Relaxed point defects in Ba3PtO4 (Pmm2)

Each is one defect in a periodic cell, named by the atoms that it adds and removes. Nearby atoms may have rearranged, and its site needn't be the most stable one. Unless it was free, the lattice is the bulk crystal's, which may come from another functional.

Ba in place of one O atom (Ba25O31Pt8, charge +4), relaxed in r2SCAN:
64
Lattice="8.0726 0 7.8547 -8.0726 0 7.8547 0 -9.3881 7.8547" pbc="T T T"
O 0.074 -2.666 3.98
Pt -0.007 -4.758 4.067
Ba -1.978 -2.726 5.813
Ba 2.018 -2.83 5.934
O -6.038 -0.11 6.105
O -2.048 -4.494 7.706
O 2.018 -4.815 7.822
O -0.093 -6.753 7.923
Pt -0.031 -4.662 7.931
Pt 4.068 -4.662 7.93
Pt -4.072 -4.635 7.946
O 0.015 -2.6 7.879
O 4.02 -2.598 7.879
O -4.251 -2.495 8.016
Ba -6.054 -0.771 8.34
Ba 2.017 -6.535 9.777
Ba -2.037 -2.706 9.78
Ba 2.02 -2.732 9.775
Ba 6.073 -2.7 9.786
Ba -2.064 -6.529 9.856
Ba -6.054 -3.325 10.098
O 2.018 -4.689 11.513
O 0.014 -6.762 11.746
O 4.016 -6.766 11.748
O -2.023 -4.511 11.68
O 6.058 -4.512 11.679
Ba -0.012 -0.003 11.732
Ba 4.046 -0.005 11.736
Ba -0.056 -9.383 11.807
Pt 0.003 -4.689 11.797
Pt 4.033 -4.692 11.796
O -4.109 -2.665 11.836
O 0.012 -2.626 11.806
O 4.026 -2.629 11.804
O -3.961 -6.805 11.903
O -6.056 -5.078 11.944
Pt -4.032 -4.758 11.922
O -1.742 -9.333 13.57
O 5.773 -9.334 13.569
Ba 2.021 -2.917 13.609
O 2.017 -9.375 13.704
Ba 2.014 -6.656 13.658
Ba -1.904 -6.466 13.693
Ba 5.936 -6.471 13.692
Ba -2.058 -2.726 13.665
Ba -6.057 -6.755 13.865
Ba -3.194 -9.137 15.49
Ba 7.234 -9.138 15.492
O 2.016 -4.915 15.584
O -1.989 -4.464 15.573
Ba 0.201 -9.374 15.691
Ba 3.832 -9.373 15.694
O -0.052 -6.688 15.745
O 4.077 -6.691 15.749
O -3.942 -6.752 15.775
Pt 0.031 -4.635 15.799
O 0.226 -2.495 15.869
O 2.014 -9.354 17.689
O -1.963 -9.343 17.682
O 5.996 -9.338 17.674
Ba 2.016 -6.736 17.688
Ba -1.977 -6.529 17.713
Ba -3.984 -9.386 19.654
O -0.081 -6.805 19.758

Ba in place of one O atom (Ba25O31Pt8, charge +3, atomic moments summing to 0.8 μB), loosely relaxed in r2SCAN:
64
Lattice="8.0726 0 7.8547 -8.0726 0 7.8547 0 -9.3881 7.8547" pbc="T T T"
Ba 0.004 -0.319 0.326
O -2.007 -0.026 2.04
O 2.009 -0.03 2.03
Ba -3.919 -0.042 3.85
O -0.001 -2.647 3.919
Ba -0.001 -0.034 4.048
Ba -2.012 -2.828 5.909
Ba 2.019 -2.813 5.908
Ba -0.039 -7.116 6.249
O -1.993 -5.007 7.674
O 2.003 -4.976 7.695
O 0.01 -2.48 7.822
Pt -4.027 -4.706 7.941
Pt 4.041 -4.698 7.939
O -3.975 -2.644 7.865
O 3.985 -2.639 7.872
Ba -3.956 -0.027 7.902
Ba 3.953 -0.031 7.918
Pt -0.001 -4.609 7.97
Ba -2.007 -6.667 9.814
Ba 2.002 -6.668 9.807
Ba -2.001 -2.743 9.797
Ba 2.012 -2.746 9.8
Ba -6.03 -2.826 9.862
Ba 6.036 -2.818 9.868
O -2.013 -0.017 9.851
O 2.02 -0.016 9.859
O -3.85 -6.723 11.521
O 3.853 -6.722 11.492
Pt -3.98 -4.641 11.622
Pt 3.991 -4.645 11.62
O -0.007 -6.751 11.718
Pt 0.002 -4.661 11.674
O 0.011 -2.615 11.745
Ba 0.009 -0.073 11.658
Ba -4.152 -0.044 11.692
O -4.042 -2.603 11.76
O 4.055 -2.606 11.775
O -6.029 -4.797 11.924
O 6.035 -4.842 11.942
O 2.005 -4.574 11.94
O -1.998 -4.537 11.939
Ba -5.162 -6.65 13.621
Ba 5.11 -6.69 13.623
O -2.09 -9.291 13.749
O 2.108 -9.287 13.746
Ba 1.801 -6.56 13.752
Ba -1.832 -6.544 13.755
Ba 2.038 -2.657 13.756
Ba -2.03 -2.633 13.756
O -6.298 -9.013 13.988
O 6.277 -9.038 13.973
O -2.017 -4.508 15.578
O 2.025 -4.55 15.574
Ba -0.012 -9.349 15.71
O -0.007 -6.75 15.734
O -3.891 -6.766 15.838
Pt 0 -4.694 15.781
O 0.01 -2.674 15.759
O 3.897 -6.77 15.862
Ba -1.996 -6.64 17.686
Ba 1.995 -6.634 17.686
O 0.01 -6.774 19.556
Pt -0.001 -4.706 19.59

Pt in place of one O atom (Ba24O31Pt9, charge -2), loosely relaxed in r2SCAN:
64
Lattice="8.0726 0 7.8547 -8.0726 0 7.8547 0 -9.3881 7.8547" pbc="T T T"
O 0.138 -2.612 3.889
Ba -4.014 -0.004 3.925
Ba -0.004 -0.007 3.919
Ba 2.019 -2.768 5.785
O -6.053 -0.004 5.903
O 2.017 -0.01 5.925
Ba -2.003 -2.706 6.088
O 2.017 -4.812 7.442
O -0.036 -6.774 7.847
O -4.067 -2.626 7.836
Ba -4.017 -0.034 7.826
Pt 0.022 -4.694 7.865
Pt 4.012 -4.696 7.867
O 0.033 -2.612 7.861
O 4.006 -2.615 7.856
O -2.011 -4.606 8.172
Ba 2.011 -6.844 9.485
Ba 2.022 -2.556 9.565
Ba -6.055 -2.781 9.685
O -6.047 -0.074 9.837
O -2.023 -0.004 9.797
O 6.057 -0.001 9.801
Ba -2.039 -6.596 9.903
Ba -2.059 -2.777 9.993
Ba 6.096 -2.772 9.993
O -6.057 -4.893 11.182
Pt 2.018 -4.736 11.248
O -4.166 -2.614 11.747
O -4.043 -6.776 11.751
O -0.21 -6.817 11.841
O 4.243 -6.818 11.841
Pt -7.948 -4.693 11.756
Pt -4.165 -4.696 11.754
Ba -4.032 -0.007 11.771
Ba -0.027 -0.003 11.78
Pt -0.272 -4.71 11.869
Pt 4.307 -4.71 11.87
O -0.167 -2.596 11.86
O 4.2 -2.596 11.859
O -2.305 -4.538 12.283
O 6.338 -4.508 12.277
Ba -6.059 -6.659 13.524
Ba 2.02 -6.674 13.589
Ba 2.015 -2.771 13.629
O -2.018 -9.365 13.765
O 6.053 -9.364 13.778
Ba -2.07 -6.596 13.839
Ba 6.104 -6.588 13.833
Ba -2.035 -2.711 13.936
O 2.018 -4.788 15.351
Ba -0.051 -9.36 15.669
Ba 4.09 -9.358 15.671
O -4.007 -6.777 15.709
O -0.051 -6.772 15.664
O 4.084 -6.77 15.652
Pt -0.008 -4.699 15.671
Pt 4.044 -4.698 15.668
O 0.032 -2.628 15.681
Ba -0.026 -0.034 15.683
O -2.027 -4.601 16.025
Ba 2.021 -6.722 17.416
O 2.004 -9.349 17.734
Ba -2.001 -6.595 17.756
O -0.006 -6.774 19.612

Pt in place of one O atom (Ba24O31Pt9, charge -1, atomic moments summing to 0.8 μB), loosely relaxed in r2SCAN:
64
Lattice="8.0726 0 7.8547 -8.0726 0 7.8547 0 -9.3881 7.8547" pbc="T T T"
O 0.128 -2.615 3.891
Ba -4.01 -0.002 3.924
Ba -0.008 -0.007 3.916
Ba 2.019 -2.77 5.785
O -6.054 -0.001 5.897
O 2.015 -0.026 5.916
Ba -1.995 -2.691 6.074
O 2.017 -4.831 7.474
O -0.038 -6.772 7.845
O -4.074 -2.63 7.835
Ba -4.027 -0.037 7.826
Pt 0.018 -4.694 7.868
Pt 4.015 -4.694 7.87
O 0.038 -2.616 7.852
O 3.998 -2.617 7.852
O -2.014 -4.59 8.152
Ba 2.015 -6.905 9.461
Ba 2.016 -2.496 9.544
Ba -6.055 -2.796 9.703
O -6.054 -0.109 9.845
Ba -2.033 -6.609 9.899
Ba -2.051 -2.752 9.986
Ba 6.086 -2.749 9.986
Pt 2.019 -4.734 11.174
O -6.056 -4.903 11.288
O -4.16 -2.615 11.746
O -4.034 -6.771 11.754
Pt -7.975 -4.691 11.764
Pt -4.137 -4.692 11.763
Ba -4.028 -0.007 11.771
Ba -0.029 -0.001 11.777
O -0.195 -6.808 11.854
O 4.23 -6.809 11.853
Pt -0.25 -4.71 11.885
Pt 4.287 -4.71 11.886
O -0.152 -2.605 11.875
O 4.185 -2.607 11.877
O -2.266 -4.533 12.233
O 6.3 -4.513 12.229
Ba -6.058 -6.674 13.535
Ba 2.02 -6.689 13.592
Ba 2.016 -2.762 13.639
O -2.019 -9.364 13.774
O 6.056 -9.363 13.778
Ba -2.072 -6.613 13.827
Ba 6.107 -6.609 13.824
Ba -2.044 -2.696 13.924
O 2.017 -4.814 15.368
Ba -0.044 -9.352 15.667
Ba 4.08 -9.352 15.666
O -4.003 -6.773 15.702
O -0.049 -6.764 15.67
O 4.082 -6.764 15.663
Pt -0.008 -4.696 15.679
Pt 4.042 -4.696 15.678
O 0.037 -2.631 15.685
Ba -0.014 -0.038 15.681
O -2.024 -4.583 16.004
Ba 2.017 -6.704 17.45
O -2.023 -9.387 17.646
O 6.056 -9.386 17.648
O 2.017 -9.317 17.734
Ba -2.008 -6.608 17.75
O -0.009 -6.77 19.607
